Relaxed structures: Fm-3m Rh(111) on R-3m AgInO2(01-12)

10 cells of Rh(111) on 3 of AgInO2(01-12), with [2-31] along [20-2-1]; the film is strained by +3.8% and −0.1% in the plane and −0.8% along its normal. The learned potential PET-MAD placed the film on the substrate, for up to three pairs of terminations. DFT then relaxed up to 6 Å on each side of the interface, with the rest of the substrate held and the rest of the film rigid, and the same atoms of each slab alone.

The interface (Ag27In27O54Rh60), relaxed in r2SCAN+rVV10:
168
Lattice="3.2755 6.5816 0 -6.5509 6.5816 0 0 0 50.4" pbc="T T F"
O -0.001 2.051 7.42
O -3.276 8.633 7.42
O -0.001 8.633 7.42
Ag 0.001 0.081 8.112
In -1.638 3.17 8.059
Ag -3.275 6.663 8.112
Ag 0.001 6.663 8.112
In -4.914 9.751 8.059
In -1.638 9.751 8.059
O -3.275 4.594 8.522
O 0 4.594 8.522
O -3.276 11.176 8.522
O -1.638 2.88 10.191
O -4.913 9.462 10.191
O -1.638 9.462 10.191
In -3.275 4.196 10.693
In 0 4.196 10.693
In -3.275 10.778 10.693
Ag -4.911 7.475 10.778
Ag -1.635 7.475 10.778
Ag 1.64 7.475 10.778
O -4.913 5.473 11.309
O -1.637 5.473 11.309
O 1.638 5.473 11.309
O -3.276 3.678 12.822
O 0 3.678 12.822
O -3.275 10.26 12.822
Ag 0 1.691 13.418
In -4.913 4.982 13.418
In -1.638 4.982 13.418
In 1.638 4.982 13.418
Ag -3.276 8.273 13.418
Ag 0 8.273 13.418
O -3.276 6.286 14.014
O 0 6.286 14.014
O -3.276 12.868 14.014
O -1.638 4.493 15.539
O 1.638 4.493 15.539
O -1.638 11.075 15.539
Ag -1.638 2.506 16.135
In -3.276 5.797 16.135
In 0 5.797 16.135
Ag -4.913 9.088 16.135
Ag -1.638 9.088 16.135
In -3.276 12.379 16.135
O -4.913 7.101 16.731
O -1.638 7.101 16.731
O 1.638 7.101 16.731
O -3.275 5.309 18.256
O 0 5.309 18.256
O -3.276 11.89 18.256
Ag -3.276 3.322 18.852
Ag 0 3.321 18.852
In -4.913 6.612 18.852
In -1.638 6.612 18.852
In 1.638 6.612 18.852
Ag -3.275 9.903 18.852
O 0 1.334 19.448
O -3.276 7.916 19.448
O 0 7.916 19.448
O -4.913 6.123 20.973
O -1.638 6.124 20.973
O 1.638 6.124 20.973
In 0 0.846 21.569
Ag -1.638 4.136 21.569
Ag 1.638 4.136 21.569
In -3.276 7.427 21.569
In 0 7.427 21.569
Ag -1.638 10.718 21.569
O -1.638 2.15 22.165
O -4.913 8.731 22.165
O -1.638 8.731 22.165
O 0 0.357 23.69
O -3.275 6.939 23.69
O 0 6.939 23.69
In -1.638 1.661 24.286
Ag -3.276 4.952 24.286
Ag 0 4.952 24.286
In -4.913 8.242 24.286
In -1.638 8.242 24.286
Ag -3.276 11.533 24.286
O 0 2.965 24.882
O -3.276 9.546 24.882
O 0 9.546 24.882
O 1.633 7.734 26.395
O -4.907 7.751 26.397
O -1.643 7.754 26.4
In -0.003 2.474 26.984
Ag 1.629 5.747 27.039
Ag -4.905 5.771 27.042
Ag -1.635 5.756 27.027
In -3.275 9.082 26.991
In -0.002 9.064 26.988
O -1.635 3.755 27.627
O 1.629 3.753 27.653
O -1.634 10.364 27.656
O -0.019 1.875 29.055
O -3.261 8.536 29.071
O -0.015 8.505 29.064
Ag 0.055 6.508 29.627
Ag -3.206 6.557 29.612
Ag 3.226 6.487 29.747
In -1.637 3.158 29.752
In -4.947 9.681 29.773
In -1.62 9.8 29.768
O 0.006 4.512 30.177
O -3.193 4.599 30.215
O -3.327 11.061 30.32
Rh -0.049 4.412 32.249
Rh -2.735 5.01 32.22
Rh 0.617 1.771 32.252
Rh -2.004 2.396 32.336
Rh -5.296 5.736 32.299
Rh 1.886 6.417 32.294
Rh -0.721 7.055 32.277
Rh -3.32 7.706 32.258
Rh -3.912 10.371 32.268
Rh -1.337 9.61 32.402
Rh -1.199 5.507 34.349
Rh -4.43 8.848 34.346
Rh -0.485 2.917 34.386
Rh -3.093 3.578 34.44
Rh 1.448 4.872 34.385
Rh -3.803 6.183 34.371
Rh -6.417 6.841 34.414
Rh 0.773 7.47 34.432
Rh -1.846 8.116 34.423
Rh -2.455 10.809 34.447
Rh -0.968 1.362 36.547
Rh 1.01 3.339 36.541
Rh -2.285 6.624 36.548
Rh -4.906 7.288 36.548
Rh -0.319 8.598 36.546
Rh -2.939 9.254 36.543
Rh -1.599 4 36.557
Rh -4.236 4.66 36.564
Rh 0.345 5.964 36.558
Rh -3.591 11.897 36.561
Rh 0.556 1.813 38.722
Rh -2.064 2.471 38.722
Rh -0.099 4.445 38.722
Rh -2.719 5.103 38.722
Rh -5.34 5.761 38.722
Rh 1.866 6.42 38.722
Rh -0.754 7.078 38.722
Rh -3.374 7.736 38.722
Rh -1.409 9.71 38.722
Rh -4.029 10.369 38.722
Rh 0.109 0.298 40.867
Rh -0.546 2.93 40.867
Rh -3.167 3.588 40.867
Rh 1.419 4.905 40.867
Rh -1.201 5.563 40.867
Rh -3.822 6.221 40.867
Rh 0.764 7.537 40.867
Rh -1.856 8.195 40.867
Rh -4.477 8.854 40.867
Rh -2.511 10.828 40.867
Rh -1 1.411 42.974
Rh 0.966 3.386 42.974
Rh -1.655 4.044 42.974
Rh -4.275 4.702 42.974
Rh 0.311 6.018 42.974
Rh -2.31 6.676 42.974
Rh -4.93 7.335 42.974
Rh -0.344 8.651 42.974
Rh -2.965 9.309 42.974
Rh -3.62 11.942 42.974

The strained slab of Fm-3m Rh(111) alone (Rh60), relaxed in r2SCAN+rVV10:
60
Lattice="3.2755 6.5816 0 -6.5509 6.5816 0 0 0 24" pbc="T T F"
Rh 0.595 1.785 6.672
Rh -2.025 2.443 6.672
Rh -0.06 4.418 6.672
Rh -2.68 5.076 6.672
Rh -5.3 5.734 6.672
Rh 1.906 6.392 6.672
Rh -0.715 7.051 6.672
Rh -3.335 7.709 6.672
Rh -1.37 9.683 6.672
Rh -3.99 10.341 6.672
Rh 0.136 0.278 8.775
Rh -0.519 2.91 8.775
Rh -3.139 3.568 8.775
Rh 1.447 4.885 8.775
Rh -1.174 5.543 8.775
Rh -3.794 6.201 8.775
Rh 0.791 7.517 8.775
Rh -1.829 8.176 8.775
Rh -4.449 8.834 8.775
Rh -2.484 10.808 8.775
Rh -0.977 1.389 10.92
Rh 0.988 3.364 10.92
Rh -1.632 4.022 10.92
Rh -4.253 4.68 10.92
Rh 0.333 5.996 10.92
Rh -2.287 6.655 10.92
Rh -4.908 7.313 10.92
Rh -0.322 8.629 10.92
Rh -2.942 9.287 10.92
Rh -3.597 11.92 10.92
Rh 0.553 1.833 13.091
Rh -2.067 2.491 13.091
Rh -0.102 4.465 13.091
Rh -2.722 5.123 13.091
Rh -5.343 5.782 13.091
Rh 1.863 6.44 13.091
Rh -0.757 7.098 13.091
Rh -3.377 7.756 13.091
Rh -1.412 9.731 13.091
Rh -4.032 10.389 13.091
Rh 0.106 0.318 15.237
Rh -0.549 2.95 15.237
Rh -3.17 3.608 15.237
Rh 1.416 4.925 15.237
Rh -1.204 5.583 15.237
Rh -3.825 6.241 15.237
Rh 0.761 7.557 15.237
Rh -1.859 8.216 15.237
Rh -4.48 8.874 15.237
Rh -2.515 10.848 15.237
Rh -1.003 1.431 17.344
Rh 0.963 3.406 17.344
Rh -1.658 4.064 17.344
Rh -4.278 4.722 17.344
Rh 0.308 6.038 17.344
Rh -2.313 6.697 17.344
Rh -4.933 7.355 17.344
Rh -0.347 8.671 17.344
Rh -2.968 9.329 17.344
Rh -3.623 11.962 17.344
